Relaxed structures from a DFT study of these cases:
- WF6 adsorbed on a full inhibitor layer of bis(dimethylamino)dimethylsilane (bound by SiMe2(NMe2)2 + H* → SiC4H12N* + C2H7N; 1.8 per nm²) on amorphous Al2O3 with 7.2 OH per nm²
- the reaction WF6 → WF5* + F* at a full inhibitor layer of bis(dimethylamino)dimethylsilane (bound by SiMe2(NMe2)2 + H* → SiC4H12N* + C2H7N; 1.8 per nm²) on amorphous Al2O3 with 7.2 OH per nm²
- the reaction O-H* + WF6 → O-WF5* + HF at a full inhibitor layer of bis(dimethylamino)dimethylsilane (bound by SiMe2(NMe2)2 + H* → SiC4H12N* + C2H7N; 1.8 per nm²) on amorphous Al2O3 with 7.2 OH per nm²
- the reaction O-[C4H12NSi]* + WF6 → O-WF5* + [C4H12NSi]F at a full inhibitor layer of bis(dimethylamino)dimethylsilane (bound by SiMe2(NMe2)2 + H* → SiC4H12N* + C2H7N; 1.8 per nm²) on amorphous Al2O3 with 7.2 OH per nm²
- WF6 adsorbed on a full inhibitor layer of bis(dimethylamino)dimethylsilane (bound by SiMe2(NMe2)2 + H* → SiC4H12N* + C2H7N; 1.8 per nm²), less one molecule per cell, on amorphous Al2O3 with 7.2 OH per nm²
- the reaction O-[C4H12NSi]* + WF6 → O-WF5* + [C4H12NSi]F at a full inhibitor layer of bis(dimethylamino)dimethylsilane (bound by SiMe2(NMe2)2 + H* → SiC4H12N* + C2H7N; 1.8 per nm²), less one molecule per cell, on amorphous Al2O3 with 7.2 OH per nm²
- the reaction O-H* + WF6 → O-WF5* + HF at a full inhibitor layer of bis(dimethylamino)dimethylsilane (bound by SiMe2(NMe2)2 + H* → SiC4H12N* + C2H7N; 1.8 per nm²), less one molecule per cell, on amorphous Al2O3 with 7.2 OH per nm²
- the reaction WF6 → WF5* + F* at a full inhibitor layer of bis(dimethylamino)dimethylsilane (bound by SiMe2(NMe2)2 + H* → SiC4H12N* + C2H7N; 1.8 per nm²), less one molecule per cell, on amorphous Al2O3 with 7.2 OH per nm²

They can include metastable forms and reference structures, such as a clean host or a free molecule. Learned potentials proposed many of the starting structures, and made any amorphous part.

A slab (Al36C4F6H25NO61SiW), relaxed in r2SCAN+rVV10 with the first 52 atoms held:
135
Lattice="10.3634 0 0 -0.0736 10.699 0 0 0 27.5" pbc="T T F"
H 0.559 4.656 6
H 9.607 0.713 6.199
H 5.632 10.403 6.731
O 0.467 5.129 6.829
O 9.748 10.666 6.761
H 9.216 6.821 7.071
O 5.081 10.394 7.52
H 5.85 3.325 7.611
H 1.074 0.032 7.696
O 8.667 6.339 7.703
O 9.895 2.857 7.856
O 7.309 9.059 7.923
O 7.394 1.112 8.008
O 5.21 2.731 8.013
O 2.407 3.369 8.13
Al 9.449 4.684 8.081
Al 1.776 5.05 8.104
O 2.843 6.349 8.106
Al 8.641 10.293 8.097
O 1.708 0.529 8.281
Al 1.059 2.227 8.485
Al 5.694 1.061 8.626
O 7.882 4.029 8.639
O 9.609 8.793 8.656
Al 8.473 2.212 8.85
Al 5.698 9.097 8.78
Al 8.071 7.672 8.858
O 3.776 9.044 9.201
Al 3.864 3.176 9.336
O 0.419 4.942 9.326
O 9.387 0.712 9.424
Al 3.141 7.388 9.432
O 4.031 1.361 9.509
O 6.329 7.542 9.528
Al 2.936 10.63 9.5
O 5.972 10.427 9.972
Al 6.879 4.149 10.114
O 0.801 2.328 10.245
O 5.134 4.168 10.174
Al 10.305 8.272 10.16
O 1.593 7.613 10.329
O 9.011 7.104 10.36
O 7.605 2.534 10.503
O 2.728 4.054 10.619
Al 0.226 0.58 10.739
O 4.096 6.629 10.674
Al 0.954 4.024 10.781
O 1.936 10.629 10.955
O 7.274 5.504 11.122
Al 5.875 6.843 11.183
O 9.971 9.604 11.252
Al 4.009 4.947 11.604
Al 5.888 10.128 11.648
Al 8.893 5.932 11.702
O 10.066 4.55 11.96
Al 8.017 1.8 12.081
Al 1.989 7.28 12.084
O 9.747 1.323 12.207
O 6.352 8.441 12.184
O 4.386 10.547 12.519
O 6.945 0.508 12.555
O 2.467 5.647 12.565
O 5.235 5.96 12.611
O 0.272 7.432 12.67
Al 2.544 10.381 12.693
O 4.492 3.588 12.809
Al 10.088 9.137 12.9
O 2.743 8.528 13.075
O 7.607 3.069 13.209
O 2.284 1.438 13.312
O 8.623 5.934 13.505
O 0.885 10.229 13.524
Al 0.385 1.215 13.716
Al 3.498 2.544 13.791
Al 6.006 3.312 13.821
Al 9.704 4.359 13.823
Al 7.057 8.514 13.854
O 8.805 8.621 13.952
Al 5.264 0.173 14.114
Al 2.257 5.413 14.301
Al 5.135 6.145 14.312
O 0.179 2.874 14.392
O 5.031 1.885 14.506
Al 9.945 7.051 14.455
O 0.553 5.514 14.561
O 2.578 3.72 14.801
O 6.49 7.149 14.788
O 6.589 9.978 14.786
H 1.633 3.349 14.861
O 6.03 4.717 14.92
O 3.503 6.558 14.863
O 9.442 0.807 14.964
Al 2.834 8.349 14.976
O 3.828 9.964 14.971
Al 7.634 5.646 15.091
O 0.97 8.042 15.17
O 8.629 4.173 15.333
Al 9.135 2.491 15.664
Al 8.019 10.623 15.674
O 8.849 6.755 15.937
H 3.875 10.281 15.981
H 0.928 8.098 16.137
O 7.594 1.595 16.245
H 8.557 7.597 16.351
O 2.833 8.329 16.757
O 8.337 9.371 16.827
H 2.804 1.71 16.948
H 1.846 0.213 17.006
H 7.201 1.81 17.097
O 9.96 2.876 17.26
H 10.054 3.841 17.267
H 5.933 8.403 17.427
C 2.651 0.77 17.491
H 5.112 1.686 17.517
N 3.816 10.68 17.487
H 8.867 9.603 17.593
H 5.911 0.177 18.036
Si 3.59 8.984 18.015
C 4.983 0.751 18.074
F 9.805 0.745 18.224
C 5.274 8.248 18.286
H 5.163 7.17 18.434
H 2.336 1.023 18.507
F 7.933 2.146 18.853
H 4.789 1.018 19.121
F 1.16 2.922 19.234
F 9.466 4.182 19.212
H 5.779 8.645 19.17
W 9.768 2.319 19.285
H 1.56 9.369 19.382
C 2.542 8.918 19.544
H 2.383 7.881 19.853
F 0.22 1.045 20.381
H 3.009 9.44 20.382
F 9.034 2.66 20.947

A slab (Al36C4F6H25NO61SiW), relaxed in r2SCAN+rVV10 with the first 52 atoms held:
135
Lattice="10.3634 0 0 -0.0736 10.699 0 0 0 27.5" pbc="T T F"
H 0.559 4.656 6
H 9.607 0.713 6.199
H 5.632 10.403 6.731
O 0.467 5.129 6.829
O 9.748 10.666 6.761
H 9.216 6.821 7.071
O 5.081 10.394 7.52
H 5.85 3.325 7.611
H 1.074 0.032 7.696
O 8.667 6.339 7.703
O 9.895 2.857 7.856
O 7.309 9.059 7.923
O 7.394 1.112 8.008
O 5.21 2.731 8.013
O 2.407 3.369 8.13
Al 9.449 4.684 8.081
Al 1.776 5.05 8.104
O 2.843 6.349 8.106
Al 8.641 10.293 8.097
O 1.708 0.529 8.281
Al 1.059 2.227 8.485
Al 5.694 1.061 8.626
O 7.882 4.029 8.639
O 9.609 8.793 8.656
Al 8.473 2.212 8.85
Al 5.698 9.097 8.78
Al 8.071 7.672 8.858
O 3.776 9.044 9.201
Al 3.864 3.176 9.336
O 0.419 4.942 9.326
O 9.387 0.712 9.424
Al 3.141 7.388 9.432
O 4.031 1.361 9.509
O 6.329 7.542 9.528
Al 2.936 10.63 9.5
O 5.972 10.427 9.972
Al 6.879 4.149 10.114
O 0.801 2.328 10.245
O 5.134 4.168 10.174
Al 10.305 8.272 10.16
O 1.593 7.613 10.329
O 9.011 7.104 10.36
O 7.605 2.534 10.503
O 2.728 4.054 10.619
Al 0.226 0.58 10.739
O 4.096 6.629 10.674
Al 0.954 4.024 10.781
O 1.936 10.629 10.955
O 7.274 5.504 11.122
Al 5.875 6.843 11.183
O 9.971 9.604 11.252
Al 4.009 4.947 11.604
Al 8.89 5.933 11.697
Al 5.934 10.137 11.657
O 10.071 4.558 11.975
Al 8.059 1.773 12.061
Al 1.971 7.273 12.075
O 9.799 1.365 12.197
O 6.321 8.41 12.169
O 7.207 0.338 12.458
O 4.43 10.587 12.511
O 2.447 5.64 12.566
O 5.235 5.945 12.609
O 0.251 7.458 12.687
Al 2.557 10.361 12.742
O 4.489 3.578 12.81
Al 10.045 9.171 12.899
O 2.735 8.506 13.041
O 2.248 1.455 13.293
O 7.583 2.978 13.25
O 8.628 5.944 13.511
O 0.864 10.221 13.552
Al 0.386 1.219 13.71
Al 3.464 2.551 13.769
Al 5.982 3.265 13.841
Al 9.734 4.386 13.842
Al 7.014 8.522 13.815
O 8.769 8.642 13.974
Al 5.041 0.108 14.216
Al 2.256 5.431 14.307
Al 5.126 6.138 14.305
O 0.16 2.875 14.426
Al 9.954 7.085 14.435
O 4.965 1.863 14.525
O 0.552 5.544 14.583
O 6.452 9.961 14.742
O 2.565 3.73 14.804
O 6.494 7.14 14.775
O 9.377 0.807 14.918
H 1.62 3.366 14.875
O 6.023 4.701 14.914
O 3.503 6.566 14.855
O 3.55 10.043 14.885
Al 2.818 8.384 14.97
Al 7.616 5.645 15.06
O 0.982 8.035 15.233
O 8.628 4.202 15.344
Al 9.047 2.491 15.582
Al 7.913 10.64 15.558
O 8.825 6.797 15.96
O 7.445 1.616 16.088
H 0.962 7.859 16.194
H 8.475 7.67 16.266
H 3.501 10.668 16.389
H 1.854 1.562 16.743
H 1.238 10.564 16.728
O 3 8.277 16.762
O 8.215 9.437 16.775
H 6.979 1.877 16.888
H 9.908 6.651 17.159
C 1.886 0.611 17.28
O 9.692 2.521 17.302
N 3.295 0.164 17.397
H 4.103 2.119 17.387
H 8.702 9.662 17.572
F 0.296 6.906 17.697
H 5.847 9.116 17.769
C 4.145 1.214 17.997
H 5.173 0.858 18.058
Si 3.379 9.104 18.057
H 1.462 0.747 18.27
C 5.144 8.928 18.585
F 7.47 2.404 18.677
H 5.297 7.892 18.901
F 9.389 0.596 19.041
H 3.791 1.445 19.003
W 9.326 2.48 19.047
H 1.152 9.062 19.134
F 9.216 4.313 19.228
H 5.414 9.563 19.432
C 2.187 8.96 19.462
F 0.724 2.514 19.617
H 2.279 7.969 19.914
H 2.384 9.697 20.244
F 8.762 2.318 20.831

A slab (Al36C4F5H24NO61SiW), relaxed in r2SCAN+rVV10 with the first 52 atoms held:
133
Lattice="10.3634 0 0 -0.0736 10.699 0 0 0 27.5" pbc="T T F"
H 0.559 4.656 6
H 9.607 0.713 6.199
H 5.632 10.403 6.731
O 0.467 5.129 6.829
O 9.748 10.666 6.761
H 9.216 6.821 7.071
O 5.081 10.394 7.52
H 5.85 3.325 7.611
H 1.074 0.032 7.696
O 8.667 6.339 7.703
O 9.895 2.857 7.856
O 7.309 9.059 7.923
O 7.394 1.112 8.008
O 5.21 2.731 8.013
O 2.407 3.369 8.13
Al 9.449 4.684 8.081
Al 1.776 5.05 8.104
O 2.843 6.349 8.106
Al 8.641 10.293 8.097
O 1.708 0.529 8.281
Al 1.059 2.227 8.485
Al 5.694 1.061 8.626
O 7.882 4.029 8.639
O 9.609 8.793 8.656
Al 8.473 2.212 8.85
Al 5.698 9.097 8.78
Al 8.071 7.672 8.858
O 3.776 9.044 9.201
Al 3.864 3.176 9.336
O 0.419 4.942 9.326
O 9.387 0.712 9.424
Al 3.141 7.388 9.432
O 4.031 1.361 9.509
O 6.329 7.542 9.528
Al 2.936 10.63 9.5
O 5.972 10.427 9.972
Al 6.879 4.149 10.114
O 0.801 2.328 10.245
O 5.134 4.168 10.174
Al 10.305 8.272 10.16
O 1.593 7.613 10.329
O 9.011 7.104 10.36
O 7.605 2.534 10.503
O 2.728 4.054 10.619
Al 0.226 0.58 10.739
O 4.096 6.629 10.674
Al 0.954 4.024 10.781
O 1.936 10.629 10.955
O 7.274 5.504 11.122
Al 5.875 6.843 11.183
O 9.971 9.604 11.252
Al 4.009 4.947 11.604
Al 5.89 10.124 11.643
Al 8.894 5.931 11.705
O 10.069 4.55 11.965
Al 8.014 1.802 12.083
Al 1.984 7.278 12.083
O 9.743 1.324 12.204
O 6.356 8.438 12.181
O 4.384 10.546 12.493
O 6.93 0.515 12.563
O 2.468 5.649 12.566
O 5.235 5.964 12.615
O 0.267 7.435 12.673
Al 2.547 10.381 12.699
O 4.494 3.592 12.804
Al 10.084 9.141 12.902
O 2.74 8.525 13.07
O 7.608 3.073 13.21
O 2.276 1.446 13.298
O 8.622 5.932 13.512
O 0.885 10.229 13.53
Al 0.381 1.215 13.714
Al 3.492 2.548 13.777
Al 6.005 3.313 13.819
Al 9.71 4.364 13.835
Al 7.053 8.5 13.852
O 8.8 8.629 13.96
Al 5.265 0.181 14.083
Al 2.258 5.421 14.303
Al 5.135 6.142 14.316
O 0.178 2.871 14.407
O 5.023 1.887 14.493
Al 9.946 7.053 14.46
O 0.555 5.521 14.558
O 2.58 3.725 14.793
O 6.49 7.142 14.797
O 6.562 9.957 14.776
O 9.415 0.804 14.938
H 1.635 3.357 14.864
O 6.03 4.712 14.925
O 3.504 6.566 14.868
O 3.79 10.003 14.919
Al 2.836 8.359 14.967
Al 7.637 5.642 15.101
O 0.975 8.041 15.178
O 8.632 4.172 15.35
Al 9.116 2.489 15.641
Al 7.99 10.625 15.643
O 8.849 6.764 15.939
H 3.771 10.38 15.907
H 0.93 8.089 16.145
O 7.529 1.6 16.162
H 8.559 7.6 16.361
H 2.46 1.724 16.617
H 1.644 0.15 16.736
O 2.866 8.378 16.747
O 8.347 9.429 16.84
H 7.022 1.87 16.934
C 2.356 0.82 17.228
H 4.766 1.948 17.307
O 9.836 2.54 17.312
N 3.658 0.159 17.372
H 5.898 8.764 17.56
H 8.736 9.688 17.679
C 4.639 1.074 17.955
Si 3.487 9.181 17.993
H 5.6 0.569 18.067
H 1.943 1.122 18.193
C 5.211 8.625 18.399
H 5.183 7.555 18.626
F 7.624 2.555 18.699
H 4.331 1.436 18.944
F 9.447 0.646 19.06
W 9.478 2.528 19.064
F 9.46 4.366 19.235
H 1.354 9.459 19.231
H 5.635 9.127 19.272
C 2.363 9.115 19.471
F 0.873 2.498 19.635
H 2.282 8.092 19.845
H 2.739 9.735 20.289
F 8.917 2.39 20.85

A slab (Al36C4F6H25NO61SiW), relaxed in r2SCAN+rVV10 with the first 52 atoms held:
135
Lattice="10.3634 0 0 -0.0736 10.699 0 0 0 27.5" pbc="T T F"
H 0.559 4.656 6
H 9.607 0.713 6.199
H 5.632 10.403 6.731
O 0.467 5.129 6.829
O 9.748 10.666 6.761
H 9.216 6.821 7.071
O 5.081 10.394 7.52
H 5.85 3.325 7.611
H 1.074 0.032 7.696
O 8.667 6.339 7.703
O 9.895 2.857 7.856
O 7.309 9.059 7.923
O 7.394 1.112 8.008
O 5.21 2.731 8.013
O 2.407 3.369 8.13
Al 9.449 4.684 8.081
Al 1.776 5.05 8.104
O 2.843 6.349 8.106
Al 8.641 10.293 8.097
O 1.708 0.529 8.281
Al 1.059 2.227 8.485
Al 5.694 1.061 8.626
O 7.882 4.029 8.639
O 9.609 8.793 8.656
Al 8.473 2.212 8.85
Al 5.698 9.097 8.78
Al 8.071 7.672 8.858
O 3.776 9.044 9.201
Al 3.864 3.176 9.336
O 0.419 4.942 9.326
O 9.387 0.712 9.424
Al 3.141 7.388 9.432
O 4.031 1.361 9.509
O 6.329 7.542 9.528
Al 2.936 10.63 9.5
O 5.972 10.427 9.972
Al 6.879 4.149 10.114
O 0.801 2.328 10.245
O 5.134 4.168 10.174
Al 10.305 8.272 10.16
O 1.593 7.613 10.329
O 9.011 7.104 10.36
O 7.605 2.534 10.503
O 2.728 4.054 10.619
Al 0.226 0.58 10.739
O 4.096 6.629 10.674
Al 0.954 4.024 10.781
O 1.936 10.629 10.955
O 7.274 5.504 11.122
Al 5.875 6.843 11.183
O 9.971 9.604 11.252
Al 4.009 4.947 11.604
Al 8.884 5.956 11.721
Al 5.923 10.109 11.653
Al 8.063 1.728 12.046
O 10.08 4.595 11.975
Al 1.962 7.28 12.08
O 9.794 1.364 12.156
O 6.326 8.388 12.169
O 7.194 0.317 12.438
O 4.427 10.575 12.507
O 2.459 5.647 12.568
O 5.229 5.944 12.608
O 0.255 7.491 12.706
Al 2.559 10.357 12.743
O 4.518 3.554 12.787
Al 10.036 9.197 12.907
O 2.745 8.501 13.046
O 2.241 1.469 13.258
O 7.629 2.789 13.442
O 8.648 5.995 13.53
O 0.873 10.241 13.536
Al 0.394 1.243 13.66
Al 3.462 2.548 13.737
Al 7.011 8.47 13.822
Al 5.967 3.236 13.873
Al 9.779 4.5 13.868
O 8.753 8.719 13.999
Al 5.042 0.091 14.214
O 0.091 2.902 14.309
Al 2.291 5.445 14.307
Al 5.154 6.115 14.308
O 4.932 1.845 14.52
Al 9.952 7.116 14.463
O 0.606 5.597 14.613
O 6.432 9.913 14.727
O 9.319 0.799 14.758
H 1.615 3.379 14.841
O 2.559 3.725 14.778
O 6.486 7.13 14.824
O 6.014 4.668 14.893
O 3.528 6.577 14.874
O 3.53 10.055 14.873
Al 2.831 8.389 14.966
Al 8.739 2.486 15.116
O 0.99 8.1 15.22
O 8.638 4.239 15.335
Al 7.593 5.684 15.334
Al 7.947 10.568 15.47
O 7.35 1.551 15.945
O 8.927 6.86 15.95
H 0.942 8.017 16.182
H 3.399 0.112 16.298
H 8.636 7.69 16.379
H 1.077 10.482 16.626
H 1.497 1.525 16.674
H 6.973 1.782 16.799
O 2.95 8.333 16.788
O 8.342 9.529 16.8
F 9.554 2.408 17.057
C 1.64 0.576 17.193
F 7.046 5.566 17.162
N 3.091 0.29 17.301
H 3.631 2.333 17.304
H 5.795 9.483 17.466
H 8.633 9.91 17.633
H 7.762 5.109 17.754
H 4.886 1.224 17.901
C 3.819 1.433 17.891
Si 3.383 9.277 17.985
H 1.197 0.649 18.184
C 5.194 9.27 18.354
O 8.61 4.384 18.505
F 7.322 2.161 18.588
H 5.474 8.26 18.668
H 3.476 1.597 18.913
W 9.092 2.764 18.909
F 9.4 0.867 19.041
F 0.536 3.048 19.19
H 5.49 9.954 19.151
H 1.27 9.084 19.271
C 2.336 9.114 19.506
H 2.585 8.182 20.019
H 2.506 9.929 20.213
F 8.785 2.831 20.719

A slab (Al36C4H25NO61Si), relaxed in r2SCAN+rVV10 with the first 52 atoms held:
128
Lattice="10.3634 0 0 -0.0736 10.699 0 0 0 27.5" pbc="T T F"
H 0.559 4.656 6
H 9.607 0.713 6.199
H 5.632 10.403 6.731
O 0.467 5.129 6.829
O 9.748 10.666 6.761
H 9.216 6.821 7.071
O 5.081 10.394 7.52
H 5.85 3.325 7.611
H 1.074 0.032 7.696
O 8.667 6.339 7.703
O 9.895 2.857 7.856
O 7.309 9.059 7.923
O 7.394 1.112 8.008
O 5.21 2.731 8.013
O 2.407 3.369 8.13
Al 9.449 4.684 8.081
Al 1.776 5.05 8.104
O 2.843 6.349 8.106
Al 8.641 10.293 8.097
O 1.708 0.529 8.281
Al 1.059 2.227 8.485
Al 5.694 1.061 8.626
O 7.882 4.029 8.639
O 9.609 8.793 8.656
Al 8.473 2.212 8.85
Al 5.698 9.097 8.78
Al 8.071 7.672 8.858
O 3.776 9.044 9.201
Al 3.864 3.176 9.336
O 0.419 4.942 9.326
O 9.387 0.712 9.424
Al 3.141 7.388 9.432
O 4.031 1.361 9.509
O 6.329 7.542 9.528
Al 2.936 10.63 9.5
O 5.972 10.427 9.972
Al 6.879 4.149 10.114
O 0.801 2.328 10.245
O 5.134 4.168 10.174
Al 10.305 8.272 10.16
O 1.593 7.613 10.329
O 9.011 7.104 10.36
O 7.605 2.534 10.503
O 2.728 4.054 10.619
Al 0.226 0.58 10.739
O 4.096 6.629 10.674
Al 0.954 4.024 10.781
O 1.936 10.629 10.955
O 7.274 5.504 11.122
Al 5.875 6.843 11.183
O 9.971 9.604 11.252
Al 4.009 4.947 11.604
Al 5.907 10.132 11.65
Al 8.889 5.932 11.695
O 10.05 4.542 11.953
Al 8.031 1.813 12.079
Al 1.983 7.267 12.086
O 9.763 1.338 12.212
O 6.36 8.439 12.186
O 6.97 0.517 12.545
O 4.397 10.525 12.513
O 2.464 5.643 12.563
O 5.234 5.961 12.617
O 0.257 7.428 12.668
Al 2.549 10.375 12.706
O 4.513 3.56 12.772
Al 10.071 9.129 12.895
O 2.73 8.519 13.077
O 7.635 3.105 13.192
O 2.294 1.421 13.323
O 8.604 5.925 13.505
O 0.87 10.209 13.541
Al 0.399 1.192 13.71
Al 3.474 2.59 13.817
Al 6.009 3.308 13.789
Al 9.662 4.354 13.803
Al 7.04 8.506 13.861
O 8.791 8.624 13.96
Al 5.223 0.186 14.11
Al 2.256 5.359 14.309
Al 5.122 6.13 14.32
O 0.284 2.9 14.364
Al 9.943 7.032 14.443
O 5.037 1.892 14.503
O 0.534 5.503 14.531
H 1.238 3.247 14.669
O 2.597 3.733 14.789
O 6.481 7.139 14.801
O 6.55 9.986 14.773
O 9.403 0.889 14.933
O 6.041 4.702 14.914
O 3.489 6.563 14.861
O 3.723 10.024 14.93
Al 2.827 8.322 14.968
Al 7.633 5.623 15.087
O 0.966 8.019 15.191
O 8.655 4.143 15.344
Al 7.988 10.664 15.628
Al 9.184 2.509 15.83
O 8.842 6.748 15.938
H 3.564 10.418 15.865
H 0.895 8.025 16.154
O 7.609 1.599 16.328
H 8.518 7.597 16.307
O 2.934 8.358 16.757
O 8.29 9.425 16.805
H 5.391 1.079 17.076
H 7.136 1.786 17.138
H 3.384 2.261 17.072
O 10.113 2.487 17.284
H 0.491 10.223 17.314
H 1.851 1.465 17.442
N 3.554 0.203 17.464
H 8.938 9.596 17.492
H 5.416 10.05 17.461
H 0.165 3.302 17.568
C 4.989 0.289 17.715
C 2.91 1.496 17.696
Si 2.716 9.386 17.968
C 0.903 9.761 18.217
H 0.366 8.828 18.422
H 3.002 1.818 18.743
H 5.219 0.534 18.762
H 0.716 10.447 19.046
H 4.541 8.495 19.383
C 3.49 8.748 19.535
H 2.98 7.84 19.866
H 3.429 9.478 20.346

A slab (Al36C4F6H25NO61SiW), relaxed in r2SCAN+rVV10 with the first 52 atoms held:
135
Lattice="10.3634 0 0 -0.0736 10.699 0 0 0 27.5" pbc="T T F"
H 0.559 4.656 6
H 9.607 0.713 6.199
H 5.632 10.403 6.731
O 0.467 5.129 6.829
O 9.748 10.666 6.761
H 9.216 6.821 7.071
O 5.081 10.394 7.52
H 5.85 3.325 7.611
H 1.074 0.032 7.696
O 8.667 6.339 7.703
O 9.895 2.857 7.856
O 7.309 9.059 7.923
O 7.394 1.112 8.008
O 5.21 2.731 8.013
O 2.407 3.369 8.13
Al 9.449 4.684 8.081
Al 1.776 5.05 8.104
O 2.843 6.349 8.106
Al 8.641 10.293 8.097
O 1.708 0.529 8.281
Al 1.059 2.227 8.485
Al 5.694 1.061 8.626
O 7.882 4.029 8.639
O 9.609 8.793 8.656
Al 8.473 2.212 8.85
Al 5.698 9.097 8.78
Al 8.071 7.672 8.858
O 3.776 9.044 9.201
Al 3.864 3.176 9.336
O 0.419 4.942 9.326
O 9.387 0.712 9.424
Al 3.141 7.388 9.432
O 4.031 1.361 9.509
O 6.329 7.542 9.528
Al 2.936 10.63 9.5
O 5.972 10.427 9.972
Al 6.879 4.149 10.114
O 0.801 2.328 10.245
O 5.134 4.168 10.174
Al 10.305 8.272 10.16
O 1.593 7.613 10.329
O 9.011 7.104 10.36
O 7.605 2.534 10.503
O 2.728 4.054 10.619
Al 0.226 0.58 10.739
O 4.096 6.629 10.674
Al 0.954 4.024 10.781
O 1.936 10.629 10.955
O 7.274 5.504 11.122
Al 5.875 6.843 11.183
O 9.971 9.604 11.252
Al 4.009 4.947 11.604
Al 8.882 5.925 11.693
Al 5.93 10.135 11.673
O 10.05 4.546 11.945
Al 8.076 1.794 12.057
Al 1.99 7.266 12.093
O 9.813 1.351 12.211
O 6.348 8.421 12.184
O 7.143 0.414 12.47
O 2.462 5.642 12.57
O 5.235 5.945 12.608
O 4.417 10.495 12.615
O 4.545 3.529 12.738
O 0.278 7.46 12.699
Al 2.529 10.375 12.681
Al 10.05 9.148 12.896
O 2.735 8.541 13.09
O 7.658 3.067 13.182
O 2.322 1.388 13.342
O 8.612 5.933 13.499
O 0.866 10.205 13.55
Al 0.407 1.194 13.723
Al 3.498 2.582 13.781
Al 6.034 3.278 13.764
Al 9.677 4.363 13.799
Al 7.038 8.509 13.851
O 8.789 8.637 13.974
Al 5.108 0.116 14.262
O 0.304 2.908 14.34
Al 2.259 5.356 14.338
Al 5.149 6.108 14.314
O 5.048 1.858 14.484
O 0.537 5.52 14.514
Al 9.953 7.045 14.451
H 1.256 3.247 14.645
O 2.626 3.724 14.741
O 3.509 6.594 14.779
O 6.492 7.134 14.788
O 6.52 9.988 14.766
O 9.414 0.897 14.949
O 6.07 4.677 14.874
Al 2.828 8.29 14.942
Al 7.644 5.623 15.09
O 3.685 9.939 15.181
O 8.671 4.145 15.336
O 1.012 8.038 15.267
Al 7.977 10.672 15.607
Al 9.19 2.518 15.839
O 8.854 6.757 15.933
H 3.531 10.316 16.137
H 0.848 8.07 16.218
O 7.601 1.603 16.316
H 8.511 7.6 16.302
H 4.179 2.109 16.479
O 8.259 9.407 16.759
H 2.456 2.086 16.891
F 2.157 5.579 16.888
O 3.078 7.998 16.868
H 0.748 10.351 16.872
H 6.98 1.845 17.004
F 4.792 5.986 17.13
H 5.631 0.205 17.248
O 10.204 2.528 17.237
C 3.461 1.871 17.261
H 0.182 3.381 17.513
H 8.882 9.565 17.471
N 3.574 0.441 17.634
W 3.266 6.64 18.008
C 0.693 10.217 17.954
C 4.937 0.13 18.092
H 3.656 2.537 18.109
H 0.521 9.161 18.188
H 10.293 0.122 18.311
H 4.919 9.809 18.467
Si 2.31 0.072 18.817
H 5.278 0.815 18.881
F 3.363 5.031 19.006
F 1.767 7.067 19.011
F 4.394 7.45 19.219
H 1.512 2.295 19.511
F 2.811 9.544 19.665
C 2.02 1.462 19.997
H 2.945 1.835 20.441
H 1.38 1.108 20.809

A slab (Al36F5H13O61W), relaxed in r2SCAN+rVV10 with the first 52 atoms held:
116
Lattice="10.3634 0 0 -0.0736 10.699 0 0 0 27.5" pbc="T T F"
H 0.559 4.656 6
H 9.607 0.713 6.199
H 5.632 10.403 6.731
O 0.467 5.129 6.829
O 9.748 10.666 6.761
H 9.216 6.821 7.071
O 5.081 10.394 7.52
H 5.85 3.325 7.611
H 1.074 0.032 7.696
O 8.667 6.339 7.703
O 9.895 2.857 7.856
O 7.309 9.059 7.923
O 7.394 1.112 8.008
O 5.21 2.731 8.013
O 2.407 3.369 8.13
Al 9.449 4.684 8.081
Al 1.776 5.05 8.104
O 2.843 6.349 8.106
Al 8.641 10.293 8.097
O 1.708 0.529 8.281
Al 1.059 2.227 8.485
Al 5.694 1.061 8.626
O 7.882 4.029 8.639
O 9.609 8.793 8.656
Al 8.473 2.212 8.85
Al 5.698 9.097 8.78
Al 8.071 7.672 8.858
O 3.776 9.044 9.201
Al 3.864 3.176 9.336
O 0.419 4.942 9.326
O 9.387 0.712 9.424
Al 3.141 7.388 9.432
O 4.031 1.361 9.509
O 6.329 7.542 9.528
Al 2.936 10.63 9.5
O 5.972 10.427 9.972
Al 6.879 4.149 10.114
O 0.801 2.328 10.245
O 5.134 4.168 10.174
Al 10.305 8.272 10.16
O 1.593 7.613 10.329
O 9.011 7.104 10.36
O 7.605 2.534 10.503
O 2.728 4.054 10.619
Al 0.226 0.58 10.739
O 4.096 6.629 10.674
Al 0.954 4.024 10.781
O 1.936 10.629 10.955
O 7.274 5.504 11.122
Al 5.875 6.843 11.183
O 9.971 9.604 11.252
Al 4.009 4.947 11.604
Al 5.892 10.115 11.64
Al 8.889 5.932 11.703
O 10.062 4.555 11.957
Al 8.009 1.819 12.093
Al 1.989 7.262 12.076
O 9.74 1.327 12.208
O 6.378 8.447 12.193
O 4.391 10.523 12.5
O 6.885 0.548 12.58
O 2.481 5.65 12.573
O 5.235 5.974 12.62
O 0.282 7.435 12.676
Al 2.553 10.41 12.691
O 4.514 3.571 12.772
Al 10.098 9.133 12.896
O 2.738 8.536 13.043
O 7.615 3.119 13.181
O 2.307 1.436 13.319
O 8.623 5.935 13.513
O 0.879 10.234 13.54
Al 0.384 1.214 13.716
Al 3.487 2.597 13.834
Al 6.006 3.334 13.793
Al 9.696 4.382 13.822
Al 7.071 8.511 13.876
Al 5.347 0.239 14.03
O 8.821 8.625 13.956
O 0.314 2.927 14.328
Al 2.279 5.362 14.321
Al 5.14 6.144 14.324
O 5.056 1.904 14.497
O 0.564 5.539 14.546
Al 9.97 7.061 14.471
H 1.247 3.252 14.664
O 2.638 3.752 14.806
O 6.494 7.151 14.805
O 6.596 9.989 14.79
O 9.372 0.937 14.914
O 6.051 4.721 14.92
O 3.5 6.6 14.864
Al 2.842 8.334 14.879
O 3.797 9.993 14.909
Al 7.651 5.636 15.1
O 1.009 8.085 15.207
O 8.664 4.144 15.339
Al 8.022 10.666 15.671
H 3.681 10.376 15.799
Al 9.15 2.516 15.876
O 8.862 6.758 15.937
H 0.751 8.516 16.039
O 7.578 1.576 16.361
H 8.574 7.601 16.352
O 3.052 8.42 16.752
O 8.463 9.41 16.772
H 7.029 1.752 17.127
O 10.132 2.43 17.267
F 3.306 0.153 17.459
H 9.115 9.597 17.453
H 0.269 3.157 17.63
F 0.909 9.429 17.685
W 2.705 9.222 18.297
F 4.389 9.083 19.028
F 2.197 7.722 19.236
F 2.141 10.35 19.676
